Relaxed structures from a DFT study of Pd on C's site in SiC (P63mc)

They can include metastable forms and reference structures, such as a clean host or a free molecule. Learned potentials proposed many of the starting structures, and made any amorphous part.

A periodic cell (C47PdSi48, charge +2), relaxed in r2SCAN:
96
Lattice="0 0 10.0772 9.2335 5.3309 0 0 10.6619 0" pbc="T T T"
Si 3.086 5.34 0.002
Si 6.155 5.33 -0.001
Si 1.545 7.986 0.001
Si 4.607 7.998 0.002
Si 6.15 10.671 0.001
Si 4.629 13.329 0.002
Si 7.691 13.317 0.003
C 1.571 2.684 1.844
C 7.666 8.013 1.845
C 0.001 10.628 1.845
C 4.623 2.669 1.886
C 0.001 5.328 1.892
C 3.084 5.334 1.886
C 6.16 5.332 1.894
C 1.539 7.99 1.885
C 4.613 8 1.887
C 3.076 10.663 1.892
C 6.151 10.664 1.885
C 7.696 13.321 1.887
Si 0.002 1.779 2.193
Si 4.618 4.443 2.514
Si 1.547 4.453 2.501
Si 0 7.106 2.514
Si 3.078 7.109 2.509
Si 6.143 7.109 2.502
Si 1.544 9.761 2.499
Si 4.615 9.774 2.514
Si 7.686 9.784 2.5
Si 3.091 12.44 2.501
Si 6.156 12.438 2.509
Si 7.69 15.092 2.502
C 4.624 4.446 4.41
C 1.561 4.484 4.402
C 0 7.102 4.41
C 3.079 7.111 4.402
C 6.111 7.106 4.405
Pd 9.219 7.091 4.436
C 1.57 9.733 4.402
C 4.612 9.775 4.41
C 7.675 9.82 4.402
C 3.124 12.436 4.402
C 6.157 12.435 4.402
C 7.67 15.064 4.405
Si 0.003 5.338 5.045
Si 6.152 5.328 5.048
Si 3.112 5.359 5.044
Si 1.549 7.949 5.045
Si 4.572 8.011 5.042
Si 3.087 10.66 5.045
Si 6.12 10.693 5.044
Si 4.657 13.342 5.044
Si 7.685 13.279 5.043
Si 1.81 2.822 5.148
Si 7.41 8.166 5.156
Si 0.004 10.32 5.16
C 0.002 5.333 6.922
C 3.086 5.336 6.925
C 6.155 5.329 6.924
C 1.542 7.988 6.925
C 4.61 7.999 6.924
C 3.081 10.661 6.922
C 6.15 10.667 6.925
C 4.626 13.33 6.925
C 7.694 13.318 6.924
C 1.561 2.677 6.969
C 7.676 8.008 6.972
C 0.002 10.638 6.972
Si 0.003 3.574 7.561
Si 3.121 3.578 7.585
Si 1.545 6.214 7.564
Si 4.621 6.226 7.565
Si 7.679 6.209 7.561
Si 0.002 8.836 7.587
Si 3.074 8.884 7.564
Si 6.116 8.909 7.586
Si 1.559 11.541 7.56
Si 7.693 11.545 7.564
Si 4.616 11.556 7.564
Si 6.164 14.214 7.565
C 0.002 3.556 9.444
C 7.695 6.219 9.444
C 1.543 11.55 9.444
C 3.102 3.567 9.457
C 1.543 6.214 9.453
C 4.623 6.225 9.454
C 0.002 8.86 9.457
C 3.074 8.887 9.453
C 6.135 8.898 9.456
C 7.695 11.544 9.453
C 4.615 11.556 9.453
C 6.165 14.217 9.454
Si 1.56 2.677 10.026
Si 7.676 8.008 10.025
Si 0.001 10.639 10.025
Si 0.001 5.333 10.075
Si 3.081 10.661 10.076

A periodic cell (C47PdSi48, charge -4), relaxed in r2SCAN:
96
Lattice="0 0 10.0772 9.2335 5.3309 0 0 10.6619 0" pbc="T T T"
Si 4.636 2.677 0.016
Si 0.007 5.321 0.002
Si 3.09 5.338 0.015
Si 6.168 5.342 0.003
Si 4.608 8.011 0.01
Si 3.078 10.675 0.002
Si 6.148 10.667 0.008
C 1.562 2.692 1.842
C 7.647 8.027 1.825
C 9.224 15.929 1.791
C 3.083 5.341 1.893
C 6.156 5.342 1.884
C 1.538 7.992 1.882
C 4.602 7.997 1.89
C 3.074 10.678 1.887
C 6.15 10.663 1.889
C 9.231 10.65 1.881
C 4.628 13.329 1.897
C 7.692 13.312 1.874
Si 9.206 7.086 2.287
Si 3.058 1.801 2.537
Si 1.548 4.432 2.518
Si 4.614 4.448 2.53
Si 3.07 7.111 2.534
Si 6.151 7.125 2.53
Si 1.516 9.788 2.495
Si 4.608 9.773 2.523
Si 7.681 9.759 2.518
Si 6.164 12.429 2.528
Si 9.226 12.427 2.512
Si 7.698 15.098 2.502
C 4.617 4.449 4.42
C 1.568 4.506 4.405
C 3.049 7.124 4.424
C 6.078 7.134 4.413
C 1.578 9.787 4.364
C 4.598 9.779 4.413
C 7.676 9.754 4.412
C 6.182 12.397 4.415
C 9.227 12.387 4.389
C 3.178 12.463 4.417
C 7.574 15 4.363
Pd 0.145 1.436 4.474
Si 6.159 5.35 5.022
Si 3.086 5.351 5.04
Si 4.563 8.014 5.031
Si 6.143 10.649 5.032
Si 9.23 10.631 5.023
Si 3.064 10.697 5.027
Si 4.668 13.334 5.043
Si 1.471 8.012 5.068
Si 7.63 7.977 5.075
Si 7.719 13.282 5.055
Si 1.75 2.8 5.15
Si 9.161 15.314 5.286
C 3.092 5.341 6.93
C 6.157 5.335 6.919
C 4.608 8.01 6.926
C 3.063 10.67 6.92
C 6.136 10.663 6.922
C 9.231 10.658 6.92
C 4.633 13.332 6.932
C 1.589 2.717 7.024
C 9.224 5.346 7.036
C 1.568 7.963 6.951
C 7.66 8.033 6.969
C 7.655 13.288 6.951
Si 7.692 6.246 7.547
Si 0.001 8.848 7.491
Si 1.533 0.92 7.551
Si 0.002 3.554 7.56
Si 3.116 3.58 7.576
Si 1.554 6.208 7.563
Si 4.621 6.234 7.556
Si 3.071 8.887 7.562
Si 6.135 8.908 7.569
Si 7.683 11.532 7.563
Si 4.611 11.561 7.552
Si 6.164 14.215 7.565
C 1.557 0.898 9.444
C 0.004 3.562 9.445
C 7.689 6.227 9.437
C 0.009 8.846 9.41
C 6.131 8.904 9.447
C 3.126 3.579 9.463
C 6.176 3.566 9.459
C 1.551 6.209 9.457
C 4.628 6.237 9.453
C 3.077 8.899 9.457
C 7.698 11.538 9.454
C 4.622 11.566 9.45
Si 0.002 10.639 10.023
Si 1.552 2.681 10.063
Si 1.534 7.992 10.074
Si 7.691 8.004 10.054
Si 7.712 13.322 10.071

A periodic cell (C47PdSi48, charge -3, atomic moments summing to 0.4 μB), relaxed in r2SCAN:
96
Lattice="0 0 10.0772 9.2335 5.3309 0 0 10.6619 0" pbc="T T T"
Si 4.633 2.676 0.014
Si 0.003 5.32 0.001
Si 3.088 5.337 0.014
Si 6.162 5.342 0.002
Si 4.608 8.008 0.007
Si 3.077 10.673 0
Si 6.149 10.665 0.006
C 1.568 2.693 1.84
C 7.644 8.025 1.824
C 9.222 15.929 1.79
C 3.08 5.34 1.893
C 6.153 5.341 1.884
C 1.537 7.991 1.88
C 4.602 7.999 1.89
C 3.073 10.675 1.885
C 6.149 10.664 1.888
C 9.229 10.651 1.881
C 4.627 13.329 1.896
C 7.691 13.313 1.875
Si 9.209 7.092 2.261
Si 3.063 1.798 2.531
Si 1.543 4.434 2.52
Si 4.614 4.447 2.528
Si 3.069 7.112 2.533
Si 6.151 7.126 2.527
Si 1.516 9.782 2.494
Si 4.609 9.775 2.523
Si 7.68 9.76 2.518
Si 6.162 12.432 2.529
Si 9.227 12.429 2.512
Si 7.696 15.097 2.501
C 4.614 4.45 4.419
C 1.566 4.503 4.407
C 3.058 7.127 4.423
C 6.105 7.13 4.413
C 1.583 9.785 4.364
C 4.604 9.781 4.415
C 7.681 9.768 4.411
C 6.176 12.409 4.418
C 9.228 12.392 4.389
C 3.151 12.462 4.416
C 7.584 15.027 4.368
Pd 0.136 1.418 4.458
Si 6.153 5.347 5.026
Si 3.088 5.354 5.04
Si 4.579 8.013 5.032
Si 9.232 10.639 5.025
Si 3.068 10.693 5.029
Si 6.145 10.657 5.034
Si 4.658 13.337 5.043
Si 1.477 8.011 5.067
Si 7.648 8.005 5.078
Si 7.722 13.297 5.058
Si 1.718 2.798 5.151
Si 9.178 15.3 5.301
C 4.631 2.673 6.931
C 0 5.328 6.922
C 3.093 5.339 6.929
C 6.157 5.336 6.92
C 4.613 8.008 6.924
C 3.067 10.67 6.921
C 6.141 10.662 6.922
C 1.59 2.715 7.018
C 9.225 5.343 7.04
C 1.572 7.964 6.951
C 7.665 8.028 6.967
C 7.658 13.291 6.952
Si 0.001 8.846 7.5
Si 1.537 0.915 7.556
Si 0.005 3.555 7.561
Si 3.117 3.58 7.582
Si 1.554 6.207 7.565
Si 4.62 6.234 7.556
Si 7.691 6.241 7.556
Si 3.075 8.885 7.561
Si 6.136 8.903 7.566
Si 7.683 11.536 7.564
Si 4.614 11.562 7.555
Si 6.165 14.214 7.565
C 0.002 3.559 9.446
C 7.684 6.224 9.44
C 0.007 8.843 9.414
C 6.132 8.902 9.445
C 1.553 11.556 9.445
C 3.123 3.577 9.464
C 6.172 3.564 9.46
C 1.546 6.206 9.458
C 4.622 6.235 9.453
C 3.074 8.896 9.456
C 7.696 11.536 9.454
C 4.62 11.563 9.452
Si 9.231 15.968 10.022
Si 1.551 2.677 10.059
Si 1.533 7.988 10.072
Si 7.688 8.001 10.054
Si 7.708 13.32 10.071

A periodic cell (C47PdSi48, charge -1, atomic moments summing to 0.4 μB), relaxed in r2SCAN:
96
Lattice="0 0 10.0772 9.2335 5.3309 0 0 10.6619 0" pbc="T T T"
Si 1.534 7.981 0.003
Si 4.609 7.997 0.002
Si 6.141 10.664 0.002
Si 7.692 13.318 0.002
C 1.573 2.684 1.807
C 7.648 8.009 1.83
C 9.222 15.945 1.832
C 3.079 5.333 1.878
C 6.161 5.333 1.878
C 1.533 7.984 1.888
C 4.604 7.993 1.887
C 3.064 10.652 1.881
C 6.143 10.661 1.888
C 9.219 10.653 1.881
C 4.62 13.326 1.878
C 7.686 13.316 1.888
Si 9.218 7.1 2.264
Si 3.07 1.776 2.491
Si 1.535 4.435 2.492
Si 4.62 4.444 2.505
Si 3.071 7.1 2.526
Si 6.146 7.109 2.511
Si 1.521 9.763 2.515
Si 4.604 9.769 2.518
Si 7.677 9.762 2.515
Si 6.146 12.434 2.526
Si 9.223 12.429 2.519
Si 7.691 15.094 2.511
C 1.513 4.505 4.368
C 4.65 4.462 4.38
C 3.075 7.1 4.417
C 6.119 7.107 4.406
C 1.526 9.742 4.411
C 4.602 9.767 4.411
C 7.663 9.777 4.412
C 3.113 12.383 4.366
C 6.144 12.436 4.418
C 9.221 12.429 4.412
C 7.674 15.069 4.407
Pd 0.375 1.985 4.475
Si 6.16 5.332 5.03
Si 1.534 7.965 5.037
Si 4.59 7.998 5.035
Si 3.058 10.646 5.031
Si 6.128 10.672 5.037
Si 9.212 10.652 5.031
Si 7.682 13.301 5.036
Si 4.598 2.703 5.063
Si 3.103 5.3 5.062
Si 7.579 8.02 5.095
Si 9.196 15.873 5.098
Si 2.204 3.05 5.345
C 6.151 5.327 6.923
C 1.531 7.987 6.923
C 4.61 8.006 6.921
C 3.069 10.66 6.92
C 6.145 10.658 6.922
C 9.229 10.653 6.92
C 7.7 13.315 6.921
C 1.532 2.661 7.045
C 3.084 5.378 6.952
C 7.658 8.003 6.964
C 4.661 13.307 6.952
C 9.221 15.955 6.967
Si 3.121 3.577 7.529
Si 1.541 6.219 7.564
Si 4.618 6.237 7.564
Si 7.687 6.213 7.555
Si 3.067 8.878 7.554
Si 6.129 8.897 7.565
Si 9.221 8.88 7.561
Si 1.53 11.539 7.561
Si 4.619 11.549 7.564
Si 7.684 11.542 7.553
Si 6.173 14.206 7.564
Si 9.231 14.183 7.567
C 3.115 3.574 9.431
C 7.694 6.218 9.439
C 0 8.855 9.446
C 3.069 8.876 9.449
C 6.132 8.898 9.445
C 9.224 8.89 9.444
C 1.539 11.538 9.444
C 7.683 11.545 9.449
C 1.534 6.208 9.457
C 4.628 6.227 9.456
C 4.606 11.55 9.457
C 6.169 14.22 9.456
Si 1.561 2.678 10.019
Si 7.677 8.002 10.044
Si 9.23 15.973 10.045
Si 4.62 2.673 10.072
Si 3.087 5.328 10.072
Si 6.163 5.334 10.073
Si 3.068 10.654 10.074
Si 9.223 10.656 10.074

A periodic cell (C47PdSi48, charge +1, atomic moments summing to 0.4 μB), relaxed in r2SCAN:
96
Lattice="0 0 10.0772 9.2335 5.3309 0 0 10.6619 0" pbc="T T T"
Si 1.542 7.994 0.003
Si 7.691 13.325 0.003
C 1.564 2.697 1.848
C 7.671 8.027 1.849
C 4.622 2.679 1.884
C -0.001 5.336 1.88
C 3.084 5.346 1.884
C 6.156 5.346 1.886
C 1.54 8 1.885
C 4.612 8.011 1.884
C -0.001 10.657 1.854
C 3.076 10.677 1.886
C 6.149 10.675 1.882
C 7.693 13.331 1.886
Si 0.001 1.819 2.309
Si 3.086 1.791 2.505
Si 7.689 4.446 2.497
Si 1.545 4.465 2.503
Si 4.618 4.454 2.515
Si 3.079 7.118 2.515
Si 6.146 7.122 2.506
Si 1.54 9.777 2.496
Si 4.613 9.785 2.515
Si 7.686 9.794 2.503
Si 6.153 12.446 2.515
Si 9.232 12.441 2.507
C 7.641 4.418 4.388
C 1.555 4.486 4.401
C 4.62 4.452 4.411
C 3.083 7.112 4.409
C 6.125 7.124 4.407
C 1.589 9.753 4.385
C 4.612 9.784 4.41
C 7.679 9.814 4.401
C 6.153 12.434 4.408
C 9.232 12.424 4.398
C 3.107 12.455 4.405
Pd 0 1.395 4.518
Si 4.642 2.684 5.04
Si 0 5.336 5.038
Si 6.145 5.346 5.042
Si 3.1 5.352 5.038
Si 4.589 8.015 5.039
Si 3.088 10.678 5.04
Si 6.132 10.683 5.039
Si 7.687 13.282 5.049
Si 1.679 2.778 5.084
Si 1.544 7.953 5.051
Si 7.554 8.109 5.086
Si 9.232 15.265 5.314
C 1.553 2.686 6.944
C 4.621 2.675 6.923
C 0 5.337 6.922
C 3.086 5.338 6.921
C 6.157 5.338 6.922
C 1.556 7.983 6.941
C 4.613 8.007 6.922
C 7.68 8.016 6.946
C 3.076 10.669 6.921
C 6.147 10.668 6.922
C 7.677 13.314 6.941
C 9.232 5.33 7.013
Si 1.554 0.899 7.561
Si 0.001 3.57 7.555
Si 3.103 3.575 7.567
Si 6.156 3.558 7.564
Si 1.548 6.212 7.565
Si 4.618 6.233 7.558
Si 7.68 6.229 7.563
Si 0 8.836 7.588
Si 3.08 8.89 7.564
Si 6.132 8.905 7.567
Si 7.687 11.543 7.564
Si 4.615 11.562 7.558
C 1.544 0.9 9.447
C 0.001 3.562 9.441
C 3.094 3.571 9.448
C 4.619 6.233 9.449
C 7.691 6.23 9.447
C 6.142 8.901 9.447
C 4.616 11.563 9.449
C 6.161 3.565 9.455
C 1.542 6.219 9.454
C 0.001 8.866 9.463
C 3.074 8.896 9.455
C 7.693 11.55 9.454
Si 1.554 2.684 10.041
Si 7.68 8.014 10.041
Si 0 10.655 10.039
Si 4.623 2.676 10.075
Si 0 5.336 10.071
Si 3.084 5.343 10.075
Si 6.154 5.342 10.074
Si 4.61 8.008 10.075
Si 3.079 10.673 10.074
Si 6.149 10.673 10.074

A periodic cell (C47PdSi48, charge +1, atomic moments summing to 0.4 μB), relaxed in r2SCAN:
96
Lattice="0 0 10.0772 9.2335 5.3309 0 0 10.6619 0" pbc="T T T"
Si 0.002 5.333 0.005
Si 3.087 5.337 0.005
Si 6.157 5.331 0.007
Si 1.543 7.987 0.009
Si 4.611 8 0.008
Si 3.081 10.661 0.005
Si 6.15 10.668 0.008
Si 4.627 13.331 0.005
Si 7.695 13.319 0.009
C 1.617 2.71 1.828
C 7.637 8.034 1.84
C 0.004 10.592 1.842
Si 0.017 1.787 1.884
C 0.002 5.324 1.898
C 3.09 5.338 1.891
C 6.165 5.336 1.901
C 1.542 7.987 1.893
C 4.611 8.003 1.894
C 3.073 10.666 1.898
C 6.149 10.668 1.893
C 4.63 13.333 1.891
C 7.698 13.318 1.895
Si 4.622 4.445 2.523
Si 1.553 4.454 2.515
Si 0.002 7.102 2.524
Si 3.08 7.109 2.518
Si 6.143 7.114 2.518
Si 1.544 9.758 2.518
Si 4.613 9.777 2.524
Si 7.684 9.784 2.518
Si 3.095 12.445 2.515
Si 6.158 12.439 2.518
Si 7.694 15.089 2.519
Pd 9.188 7.078 4.149
C 4.621 4.445 4.418
C 1.554 4.464 4.417
C 0 7.103 4.42
C 3.078 7.109 4.412
C 6.126 7.11 4.423
C 1.556 9.745 4.421
C 4.613 9.775 4.419
C 7.679 9.801 4.421
C 3.105 12.439 4.417
C 6.156 12.435 4.412
C 7.682 15.076 4.424
Si 0.003 5.334 5.048
Si 3.099 5.346 5.047
Si 1.546 7.963 5.05
Si 4.584 8.006 5.048
Si 3.083 10.661 5.048
Si 6.131 10.684 5.049
Si 4.641 13.337 5.047
Si 7.687 13.292 5.048
Si 1.688 2.751 5.135
Si 6.153 5.328 5.051
Si 7.508 8.109 5.167
Si 0.005 10.441 5.17
C 0.001 5.333 6.928
C 3.084 5.335 6.928
C 6.154 5.329 6.929
C 1.541 7.988 6.932
C 4.61 7.998 6.931
C 3.081 10.66 6.928
C 6.15 10.666 6.931
C 4.625 13.329 6.929
C 7.694 13.319 6.931
C 1.559 2.676 6.975
C 7.668 8.011 6.992
C 0.001 10.63 6.994
Si 0.002 3.571 7.565
Si 3.113 3.573 7.577
Si 1.545 6.214 7.568
Si 4.619 6.224 7.568
Si 7.68 6.21 7.568
Si 0.002 8.84 7.591
Si 3.074 8.883 7.568
Si 6.119 8.907 7.59
Si 1.556 11.542 7.565
Si 7.692 11.546 7.569
Si 4.616 11.556 7.568
Si 6.162 14.213 7.568
C 0.004 3.567 9.442
C 3.107 3.57 9.446
C 7.688 6.214 9.444
C 1.554 11.546 9.443
C 1.545 6.214 9.46
C 4.624 6.226 9.46
C 0.003 8.855 9.456
C 3.074 8.885 9.46
C 6.132 8.901 9.455
C 7.694 11.545 9.46
C 4.616 11.557 9.46
C 6.166 14.217 9.461
Si 1.565 2.68 10.024
Si 7.678 8.008 10.029
Si 0.003 10.641 10.03

A periodic cell (C91PdSi92), relaxed in r2SCAN:
184
Lattice="1.5389 7.9964 10.0772 10.7724 7.9964 0 -9.2335 10.6619 0" pbc="T T T"
Si -3.083 5.325 -0.001
Si -0.002 5.321 0.001
Si 3.08 5.325 -0.001
Si 6.155 5.332 0.003
Si -4.617 7.995 0.005
Si -1.539 7.984 0.01
Si 1.535 7.985 0.008
Si 4.614 7.995 0.002
Si -3.079 10.657 0.008
Si 3.077 10.657 0.005
Si -1.538 13.322 0.005
Si 4.619 13.323 0.001
C 1.562 2.683 1.848
C 9.21 10.68 1.848
C 1.538 18.642 1.848
C -0.001 5.327 1.891
C 3.085 5.329 1.888
C -4.622 7.994 1.893
C -1.545 7.988 1.898
C 1.542 7.987 1.897
C 4.618 7.993 1.89
C 7.692 7.998 1.877
C -6.153 10.665 1.879
C -3.08 10.658 1.894
C -0.002 10.652 1.888
C 3.077 10.655 1.89
C 6.15 10.66 1.883
C -4.611 13.327 1.886
C -1.538 13.324 1.89
C 1.538 13.316 1.877
C 4.614 13.323 1.887
C 7.686 13.326 1.888
C -3.073 15.993 1.89
C 0.001 15.986 1.88
C 3.076 15.988 1.882
Si 10.771 9.802 2.338
Si 1.544 4.45 2.509
Si -1.547 4.45 2.508
Si -3.085 7.107 2.525
Si -0.002 7.106 2.523
Si 3.081 7.106 2.521
Si 6.157 7.107 2.52
Si -4.619 9.771 2.522
Si -1.541 9.767 2.522
Si 1.537 9.766 2.52
Si 4.613 9.77 2.519
Si 7.686 9.772 2.505
Si -6.147 12.439 2.508
Si -3.073 12.434 2.521
Si 0.001 12.43 2.516
Si 3.075 12.432 2.517
Si 6.149 12.436 2.518
Si -4.609 15.103 2.52
Si -1.535 15.099 2.527
Si 1.538 15.088 2.51
Si 4.612 15.1 2.527
Si -0.006 17.765 2.499
Si 3.083 17.768 2.501
C 1.55 4.468 4.407
C -0.002 7.107 4.417
C 3.082 7.111 4.415
C -4.619 9.771 4.415
C -1.542 9.767 4.416
C 1.535 9.767 4.414
C 4.61 9.768 4.413
C 7.665 9.778 4.405
C -6.123 12.446 4.41
C -3.072 12.43 4.414
C -0.003 12.423 4.411
C 3.078 12.425 4.411
C 6.151 12.435 4.413
C 9.22 12.465 4.405
C -4.608 15.107 4.414
C -1.539 15.086 4.418
C 1.537 15.051 4.388
C 4.614 15.088 4.418
C 7.685 15.109 4.418
C -3.079 17.77 4.415
C -0.062 17.752 4.371
C 3.137 17.759 4.372
Pd 1.539 19.962 4.537
Si -0.002 5.339 5.039
Si -1.544 7.994 5.036
Si 1.539 7.995 5.034
Si 4.62 7.995 5.037
Si -3.081 10.653 5.035
Si -0.005 10.653 5.035
Si 3.072 10.656 5.034
Si 6.132 10.666 5.04
Si -4.588 13.334 5.042
Si -1.535 13.317 5.037
Si 1.537 13.303 5.032
Si 4.61 13.32 5.038
Si 7.673 13.343 5.04
Si -6.135 16.008 5.04
Si -3.064 15.991 5.04
Si 6.14 15.991 5.04
Si -1.545 18.658 5.039
Si 4.624 18.66 5.04
Si 9.119 10.741 5.08
Si 0.026 15.955 5.073
Si 3.046 15.957 5.074
Si 3.193 21.403 5.083
Si 1.537 17.829 5.36
C 1.54 7.99 6.921
C -3.083 10.653 6.922
C -0.005 10.654 6.923
C 3.077 10.655 6.922
C 6.153 10.658 6.925
C -4.61 13.324 6.928
C -1.543 13.312 6.924
C 1.537 13.319 6.926
C 4.619 13.314 6.925
C 7.689 13.33 6.928
C 10.771 13.327 6.922
C -6.149 15.994 6.925
C -3.081 15.99 6.928
C 6.156 15.989 6.928
C 9.231 15.989 6.923
C -4.612 18.656 6.924
C -1.533 18.652 6.927
C 4.611 18.652 6.927
C -0.036 15.954 6.968
C 3.112 15.954 6.968
C 1.54 18.666 7.042
C -0.015 21.337 6.95
C 3.093 21.337 6.95
Si -0.002 8.878 7.546
Si 3.081 8.88 7.547
Si -1.549 11.543 7.548
Si 1.536 11.545 7.548
Si 4.617 11.545 7.55
Si 7.676 11.56 7.573
Si -3.072 14.213 7.559
Si -0.012 14.194 7.573
Si 3.086 14.194 7.572
Si 6.148 14.216 7.56
Si 9.23 14.215 7.556
Si 1.538 16.828 7.563
Si -7.692 16.875 7.55
Si -4.611 16.882 7.558
Si -1.544 16.866 7.572
Si 4.62 16.866 7.571
Si 7.69 16.877 7.554
Si -3.073 19.543 7.557
Si -0.007 19.549 7.577
Si 3.085 19.547 7.575
Si 6.154 19.541 7.557
Si 1.539 22.217 7.564
Si 4.637 22.22 7.572
C 3.08 8.88 9.438
C -1.552 11.548 9.438
C 1.537 11.543 9.441
C 4.626 11.549 9.439
C 9.233 14.211 9.45
C 7.69 16.878 9.447
C 10.768 16.876 9.438
C -3.074 19.545 9.45
C 3.078 24.865 9.438
C -3.077 14.215 9.454
C -0.003 14.199 9.465
C 3.078 14.199 9.464
C 6.154 14.214 9.455
C -4.616 16.879 9.452
C -1.54 16.878 9.465
C 1.536 16.852 9.476
C 4.615 16.878 9.463
C -0.006 19.544 9.464
C 3.082 19.541 9.46
C 6.152 19.543 9.451
C -1.54 22.213 9.461
C 1.539 22.205 9.451
C 4.622 22.21 9.457
Si 1.538 7.984 10.04
Si -0.014 10.664 10.039
Si 3.089 10.664 10.039
Si 9.228 15.991 10.067
Si 1.538 18.64 10.073
Si -4.613 18.657 10.069
Si 7.688 18.654 10.071
Si -3.076 21.32 10.076
Si 3.08 21.314 10.075
Si 1.539 23.982 10.073
Si 4.619 23.985 10.076

A periodic cell (C91PdSi92, charge +2), relaxed in r2SCAN:
184
Lattice="1.5389 7.9964 10.0772 10.7724 7.9964 0 -9.2335 10.6619 0" pbc="T T T"
Si 6.152 5.339 0.005
Si -4.615 7.996 0.002
Si -1.543 7.988 0.009
Si 1.543 7.989 0.009
Si 4.617 7.998 0.001
Si -3.08 10.659 0.004
Si 0 10.659 0.006
Si 3.079 10.659 0.001
Si -4.619 13.326 0.002
Si -1.54 13.326 0.003
Si 1.54 13.325 0.001
Si 4.624 13.324 0.003
C 1.567 2.68 1.841
C 9.204 10.677 1.84
C 1.538 18.624 1.841
C -0.001 5.327 1.893
C 3.085 5.333 1.885
C -4.619 7.996 1.889
C -1.541 7.993 1.892
C 1.539 7.993 1.892
C 4.619 7.996 1.889
C 7.697 7.996 1.891
C -6.158 10.661 1.894
C -3.079 10.66 1.889
C -0.002 10.659 1.887
C 3.076 10.661 1.885
C 6.15 10.664 1.882
C -4.614 13.329 1.888
C -1.538 13.325 1.886
C 1.539 13.323 1.885
C 4.616 13.324 1.887
C 7.688 13.329 1.884
C -3.075 15.996 1.89
C 0 15.985 1.881
C 3.078 15.986 1.885
Si 10.772 9.774 2.195
Si -1.55 4.455 2.501
Si 1.549 4.455 2.501
Si -3.081 7.111 2.517
Si -0.001 7.111 2.52
Si 3.08 7.112 2.516
Si 6.153 7.106 2.52
Si -4.613 9.77 2.52
Si -1.539 9.771 2.519
Si 1.537 9.772 2.517
Si 4.61 9.773 2.513
Si 7.677 9.774 2.499
Si -6.14 12.438 2.505
Si -3.072 12.435 2.516
Si 0.001 12.435 2.517
Si 3.076 12.435 2.516
Si 6.15 12.439 2.514
Si -4.611 15.106 2.515
Si -1.541 15.098 2.514
Si 1.539 15.095 2.512
Si 4.62 15.098 2.515
Si -0.007 17.752 2.499
Si 3.084 17.753 2.502
C 1.564 4.487 4.407
C -0.002 7.108 4.412
C 3.087 7.124 4.41
C -4.621 9.774 4.414
C -1.543 9.77 4.411
C 1.531 9.771 4.41
C 4.599 9.772 4.409
C 7.645 9.77 4.404
C -6.106 12.436 4.411
C -3.061 12.431 4.41
C 0.002 12.432 4.409
C 3.074 12.434 4.41
C 6.147 12.441 4.412
C 9.208 12.484 4.406
C -4.605 15.108 4.413
C -1.547 15.087 4.409
C 1.539 15.09 4.41
C 4.624 15.089 4.41
C 7.684 15.121 4.411
C -0.026 17.725 4.407
C 3.102 17.726 4.408
C -3.075 17.771 4.415
Pd 1.532 20.425 4.44
Si -0.001 5.349 5.045
Si -1.542 8 5.035
Si 1.538 8 5.03
Si 4.621 8.003 5.038
Si -3.077 10.655 5.035
Si -0.006 10.657 5.03
Si 3.063 10.66 5.031
Si 6.1 10.672 5.04
Si -4.558 13.336 5.044
Si -1.529 13.314 5.037
Si 1.537 13.311 5.036
Si 4.606 13.32 5.038
Si 7.653 13.371 5.044
Si -0.016 15.933 5.045
Si 3.093 15.935 5.045
Si -6.115 16.035 5.042
Si -3.068 15.994 5.042
Si 6.149 15.998 5.041
Si -1.552 18.65 5.05
Si 4.63 18.65 5.051
Si 8.946 10.83 5.159
Si 1.539 18.319 5.165
Si 3.357 21.485 5.157
C 1.539 7.994 6.918
C -3.081 10.658 6.92
C -0.005 10.658 6.918
C 3.074 10.659 6.919
C 6.148 10.664 6.926
C -4.604 13.329 6.929
C -1.537 13.324 6.922
C 1.537 13.319 6.923
C 4.612 13.327 6.924
C 7.684 13.334 6.931
C 10.77 13.33 6.922
C -6.144 15.997 6.927
C -3.071 15.994 6.928
C 0 15.98 6.931
C 3.078 15.98 6.932
C 6.151 15.994 6.927
C 9.23 15.991 6.921
C -4.613 18.66 6.923
C -1.541 18.656 6.928
C 4.619 18.655 6.928
C 1.539 18.632 6.977
C -0.023 21.335 6.975
C 3.1 21.336 6.975
Si -0.004 8.882 7.541
Si 3.079 8.883 7.543
Si -1.546 11.548 7.543
Si 1.534 11.545 7.544
Si 4.608 11.554 7.548
Si -7.689 16.881 7.547
Si 7.655 11.573 7.597
Si -3.064 14.219 7.563
Si 0 14.2 7.562
Si 3.072 14.201 7.564
Si 6.143 14.222 7.563
Si 9.228 14.223 7.559
Si 1.538 16.834 7.603
Si -4.605 16.888 7.562
Si -1.537 16.874 7.567
Si 4.617 16.874 7.566
Si 7.692 16.88 7.555
Si -3.084 19.548 7.562
Si -0.018 19.535 7.576
Si 3.097 19.536 7.574
Si 6.163 19.545 7.561
Si 1.54 22.232 7.57
Si 4.658 22.231 7.595
C 3.079 8.882 9.438
C 1.536 11.548 9.439
C -1.555 11.556 9.433
C 4.627 11.557 9.436
C 7.693 16.879 9.45
C 10.769 16.878 9.436
C 3.079 24.86 9.435
C -3.076 14.218 9.453
C -0.001 14.211 9.455
C 3.076 14.211 9.456
C 6.154 14.219 9.453
C 9.232 14.216 9.451
C -4.613 16.884 9.454
C -1.536 16.88 9.456
C 1.538 16.87 9.473
C 4.614 16.879 9.455
C -3.078 19.547 9.454
C -0.001 19.545 9.456
C 3.078 19.544 9.454
C 6.153 19.547 9.451
C -1.546 22.218 9.471
C 1.538 22.209 9.451
C 4.626 22.213 9.468
Si 1.538 7.975 10.017
Si -0.022 10.671 10.016
Si 3.094 10.671 10.018
Si -1.542 13.327 10.072
Si 1.537 13.324 10.073
Si 4.619 13.331 10.073
Si 9.23 15.992 10.069
Si -4.616 18.658 10.074
Si 7.688 18.656 10.069
Si 1.535 23.986 10.07
Si 4.623 23.99 10.076
